Tetragonal CaRhSi3 from first principles

This crystal was derived from CaRhGe3 (I4mm; itself a constructed crystal) by replacing Ge by Si.

Our DFT code relaxed the cell in r2SCAN, with our DFT code's soft PAW datasets, plane waves to 500 eV, Gaussian smearing of 0.1 eV. A copy was also relaxed with PBEsol (our DFT code).

Computing times, on virtual CPUs of a shared AMD EPYC server
Method | k-points | One run
r2SCAN (our DFT code) | 9×9×9 | 27 s on 1 CPU
PBEsol (our DFT code) | 9×9×9 | 26 s on 1 CPU
rSCAN (VASP) | 9×9×9 | not given
HSE06 (our DFT code) | 7×7×7 | 52 s on 2 CPUs
PBEsol+DMFT (w2dynamics) | 10×10×10 | not given
One run is the wall time to compute the 5-atom cell from scratch, at fixed geometry with those k-points, plus any analysis of its bands, orbitals and charges, which differs between methods. DMFT's k-points and times are for primitive cells, which can have fewer atoms, and one run covers its bands and all the iterations of its loop.

The plasma energy is the unscreened one, from the bands' slopes on the Fermi surface, which was sampled on a fine grid of its own, and not on the k-mesh. It is not the plasmon's energy, which is shifted by transitions between bands. Among metals that have been measured, Drude fits to optical data mostly come within 10% of such values for simple and noble metals. They are up to about 40% lower for transition metals and their compounds, and lower still for strongly correlated ones. The mean over directions is a root mean square. The resistivity is only the part that phonons cause in a perfect, ordered crystal, by the Boltzmann equation with harmonic phonons and no thermal expansion. In tests, half of 74 compounds measured 1.1 to 2 times r2SCAN's value, or 1.2 to 2.1 times PBEsol's, in part from their defects. A quarter measured more, carbides often several times as much, and a few about a third less than was computed. The mean over directions is the inverse of the mean conductivity, and is near a polycrystal's value.

The crystal is tetragonal, I4mm (No. 107), with a = 4.150 Å, c = 9.941 Å. Its sites are Ca 2a (0, 0, 0.003); Si 2a (0, 0, 0.412), 4b (0, 1/2, 0.262); Rh 2a (0, 0, 0.650).

At 0 K, r2SCAN finds no imaginary vibration in a supercell of 135 atoms.

Property | r2SCAN | PBEsol
Formation energy (eV/atom) | −0.640 | −0.686
Volume per atom (Å³) | 17.12 | 16.89
Resistivity from phonons at 300 K (mean over directions), in μΩ cm | 34.1 | 30.0
Drude plasma energy (mean over directions), in eV | 4.48 | 4.46

It has no band gap in r2SCAN. It has none in HSE06 either. Dynamical mean-field theory (PBEsol+DMFT in w2dynamics; U = 4.5 eV and J = 0.67 eV on Rh d) describes the paramagnet at 600 K. Such results depend on U and J. The paramagnet is a Fermi liquid. It has a mass enhancement of 1.0 and no large unscreened d moment.